Relaxed structures from a DFT study of the gas-phase ligand exchange RhCl(PF3)2 + Si2H6 → RhH(PF3)2 + SiH3SiH2Cl

They can include metastable forms and fragments. Learned potentials proposed many of the starting structures.

The products' complex (1 Cl, 6 F, 6 H, 2 P, 1 Rh and 2 Si atoms, singlet), relaxed in ωB97X-D3(BJ):
18
pbc="F F F"
Rh 0.03 -0.03 0.395
Cl -1.345 2.259 -2.346
F -1.03 -2.623 2.116
P -0.237 -1.275 2.178
F 1.028 -1.799 2.931
F -0.966 -0.65 3.41
F -2.527 -0.987 -1.412
P -1.026 -1.272 -1.121
F -0.493 -1.271 -2.585
F -1.117 -2.814 -0.914
Si -0.176 2.138 -0.655
H 0.744 0.815 1.539
H -0.21 3.424 0.06
H -1.146 1.228 0.387
Si 1.799 1.054 -1.001
H 1.632 -0.402 -0.23
H 2.024 0.622 -2.396
H 3.016 1.584 -0.355
